Relaxed structures: P42/nmc ZrO2(100) on P4/nmm CaHCl(001)

3 cells of ZrO2(100) on 4 of CaHCl(001), with [001] along [110]; the film is strained by +3.5% and −0.2% in the plane and −0.4% along its normal. The learned potential PET-MAD placed the film on the substrate, for up to three pairs of terminations. DFT then relaxed up to 6 Å on each side of the interface, with the rest of the substrate held and the rest of the film rigid, and the same atoms of each slab alone.

The interface (24 Ca, 24 Cl, 24 H, 66 O and 33 Zr atoms), relaxed in r2SCAN+rVV10:
171
Lattice="3.8077 3.8077 0 -7.6155 7.6155 0 0 0 53.76" pbc="T T F"
Cl -1.902 3.813 7.263
Cl 1.905 3.813 7.263
Cl -5.71 7.621 7.263
Cl -1.902 7.621 7.263
Ca 0.002 1.907 8.411
Ca -3.806 5.715 8.411
Ca 0.002 5.715 8.411
Ca -3.806 9.522 8.411
H -0.001 0.002 9.721
H -1.905 1.907 9.72
H 1.902 1.907 9.72
H -3.809 3.809 9.721
H -0.001 3.809 9.721
H -5.713 5.715 9.72
H -1.905 5.715 9.72
H -3.809 7.617 9.721
Ca -1.906 3.81 11.032
Ca 1.901 3.811 11.032
Ca -5.714 7.618 11.032
Ca -1.906 7.618 11.032
Cl 0 1.904 12.091
Cl -3.808 5.712 12.091
Cl 0 5.712 12.091
Cl -3.808 9.519 12.091
Cl -1.904 3.808 14.135
Cl 1.904 3.808 14.135
Cl -5.712 7.615 14.135
Cl -1.904 7.615 14.135
Ca 0 1.904 15.195
Ca -3.808 5.712 15.195
Ca 0 5.712 15.195
Ca -3.808 9.519 15.195
H 0 0 16.517
H -1.904 1.904 16.517
H 1.904 1.904 16.517
H -3.808 3.808 16.517
H 0 3.808 16.517
H -5.712 5.712 16.517
H -1.904 5.712 16.517
H -3.808 7.615 16.517
Ca -1.904 3.808 17.839
Ca 1.904 3.808 17.839
Ca -5.712 7.615 17.839
Ca -1.904 7.615 17.839
Cl 0 1.904 18.899
Cl -3.808 5.712 18.899
Cl 0 5.712 18.899
Cl -3.808 9.519 18.899
Cl -1.904 3.808 20.943
Cl 1.904 3.808 20.943
Cl -5.712 7.615 20.943
Cl -1.904 7.615 20.943
Ca 0.004 1.896 21.973
Ca -3.815 5.714 21.973
Ca 0 5.71 22.025
Ca -3.81 9.517 22.032
H -0.018 0.023 23.277
H -1.883 1.901 23.329
H 1.872 1.916 23.278
H -3.81 3.828 23.329
H -0.001 3.783 23.332
H -5.687 5.692 23.277
H -1.928 5.71 23.332
H -3.795 7.582 23.278
Ca -1.906 3.805 24.573
Ca -5.715 7.61 24.552
Ca 1.916 3.787 24.655
Ca -1.923 7.626 24.654
Cl -3.816 9.509 25.575
Cl 0.005 5.715 25.721
Cl 0.106 1.776 25.79
Cl -3.933 5.815 25.79
O -1.582 1.633 28.408
O -4.073 4.124 28.408
O -6.616 6.705 28.355
O -4.856 8.466 28.413
O 0.196 3.411 28.462
O -2.294 5.901 28.461
Zr 0.521 1.168 28.699
Zr -4.538 6.226 28.699
Zr -2.011 3.694 28.8
Zr -3.867 9.454 29.918
Zr 1.21 4.376 29.963
Zr -1.329 6.915 29.963
O 1.466 2.093 30.239
O 3.327 3.946 30.171
O -3.612 7.171 30.239
O -1.76 9.032 30.171
O -1.054 4.651 30.3
O 0.797 6.503 30.273
O 0.88 4.011 32.029
O -1.694 6.584 32.028
O -4.214 9.105 32.006
Zr 0.92 1.541 32.183
O -1.023 2.133 32.177
Zr -1.643 4.064 32.202
O -3.574 4.683 32.177
Zr -4.166 6.627 32.183
O -6.106 7.216 32.172
O -0.214 0.415 33.853
O 1.69 2.318 33.853
O -2.753 2.954 33.853
Zr 1.6 4.768 33.853
O -0.848 4.857 33.853
O -5.292 5.492 33.853
Zr -0.939 7.306 33.853
O -3.387 7.395 33.853
Zr -3.477 9.845 33.853
Zr 0.966 1.59 35.646
O -1.028 2.133 35.644
O 0.878 4.035 35.644
Zr -1.573 4.129 35.646
O -3.567 4.671 35.644
O -1.66 6.573 35.644
Zr -4.111 6.667 35.646
O -6.105 7.21 35.644
O -4.199 9.112 35.644
O -0.214 0.415 37.435
O 1.69 2.318 37.436
O -2.753 2.954 37.435
Zr 1.6 4.768 37.436
O -0.848 4.857 37.436
O -5.292 5.492 37.435
Zr -0.939 7.306 37.436
O -3.387 7.395 37.436
Zr -3.477 9.845 37.436
Zr 0.966 1.59 39.228
O -1.028 2.133 39.226
O 0.878 4.035 39.227
Zr -1.573 4.129 39.228
O -3.567 4.671 39.226
O -1.66 6.573 39.227
Zr -4.111 6.667 39.228
O -6.105 7.21 39.226
O -4.199 9.112 39.227
O -0.214 0.415 41.018
O 1.69 2.318 41.018
O -2.753 2.954 41.018
Zr 1.6 4.768 41.018
O -0.848 4.857 41.018
O -5.292 5.492 41.018
Zr -0.939 7.306 41.018
O -3.387 7.395 41.018
Zr -3.477 9.845 41.018
Zr 0.907 1.541 42.675
O -1.03 2.139 42.687
Zr -1.631 4.08 42.675
O -3.569 4.677 42.687
Zr -4.17 6.618 42.675
O -6.107 7.216 42.687
O 0.865 4.026 42.852
O -1.673 6.564 42.852
O -4.212 9.103 42.852
O 1.448 2.073 44.612
O -1.091 4.612 44.612
O -3.629 7.15 44.612
O 3.301 3.925 44.687
O 0.762 6.463 44.687
O -1.776 9.002 44.687
Zr 1.194 4.356 44.948
Zr -1.344 6.894 44.948
Zr -3.883 9.433 44.948
Zr 0.512 1.138 46.142
Zr -2.027 3.676 46.142
Zr -4.565 6.215 46.142
O 0.2 3.364 46.444
O -2.339 5.902 46.444
O -4.877 8.441 46.444
O -1.559 1.602 46.506
O -4.097 4.14 46.506
O -6.636 6.679 46.506

The strained slab of P42/nmc ZrO2(100) alone (66 O and 33 Zr atoms), relaxed in r2SCAN+rVV10:
99
Lattice="3.8077 3.8077 0 -7.6155 7.6155 0 0 0 32" pbc="T T F"
O -1.573 1.593 6.942
O -4.111 4.132 6.942
O -6.65 6.67 6.942
O 0.192 3.358 7.008
O -2.346 5.897 7.008
O -4.885 8.435 7.008
Zr 0.508 1.135 7.3
Zr -2.03 3.674 7.301
Zr -4.569 6.212 7.3
Zr 1.191 4.357 8.497
Zr -1.348 6.895 8.497
Zr -3.887 9.434 8.497
O 1.458 2.086 8.821
O 3.312 3.94 8.766
O -1.08 4.624 8.821
O 0.774 6.478 8.767
O -3.619 7.162 8.821
O -1.765 9.017 8.766
O 0.859 4.024 10.583
O -1.68 6.562 10.583
O -4.219 9.101 10.583
O -1.032 2.137 10.746
O -3.57 4.675 10.746
O -6.109 7.214 10.746
Zr 0.906 1.537 10.756
Zr -1.632 4.075 10.756
Zr -4.171 6.614 10.756
O -0.217 0.413 12.418
O 1.688 2.316 12.418
O -2.755 2.952 12.418
Zr 1.597 4.766 12.418
O -0.851 4.855 12.418
O -5.294 5.49 12.418
Zr -0.941 7.304 12.418
O -3.389 7.393 12.418
Zr -3.48 9.843 12.418
Zr 0.963 1.588 14.211
O -1.03 2.131 14.208
O 0.876 4.033 14.209
Zr -1.575 4.127 14.211
O -3.569 4.67 14.208
O -1.663 6.571 14.209
Zr -4.114 6.665 14.211
O -6.107 7.208 14.208
O -4.201 9.11 14.209
O -0.217 0.413 16
O 1.688 2.316 16
O -2.755 2.952 16
Zr 1.597 4.766 16.001
O -0.851 4.855 16
O -5.294 5.49 16
Zr -0.941 7.304 16.001
O -3.389 7.393 16
Zr -3.48 9.843 16.001
Zr 0.963 1.588 17.793
O -1.03 2.131 17.791
O 0.876 4.033 17.792
Zr -1.575 4.127 17.793
O -3.569 4.67 17.791
O -1.663 6.571 17.792
Zr -4.114 6.665 17.793
O -6.107 7.208 17.791
O -4.201 9.11 17.792
O -0.217 0.413 19.583
O 1.688 2.316 19.583
O -2.755 2.952 19.583
Zr 1.597 4.766 19.583
O -0.851 4.855 19.583
O -5.294 5.49 19.583
Zr -0.941 7.304 19.583
O -3.389 7.393 19.583
Zr -3.48 9.843 19.583
Zr 0.905 1.539 21.24
Zr -1.634 4.078 21.24
Zr -4.172 6.616 21.24
O -1.033 2.137 21.252
O -3.571 4.675 21.252
O -6.11 7.214 21.252
O 0.863 4.024 21.417
O -1.676 6.562 21.417
O -4.214 9.101 21.417
O 1.445 2.071 23.177
O -1.093 4.61 23.177
O -3.632 7.148 23.177
O 3.298 3.923 23.252
O 0.76 6.462 23.252
O -1.779 9 23.252
Zr 1.192 4.354 23.513
Zr -1.347 6.892 23.513
Zr -3.885 9.431 23.513
Zr 0.509 1.136 24.707
Zr -2.029 3.674 24.707
Zr -4.567 6.213 24.707
O 0.197 3.362 25.009
O -2.341 5.9 25.009
O -4.88 8.439 25.009
O -1.561 1.6 25.071
O -4.099 4.139 25.071
O -6.638 6.677 25.071
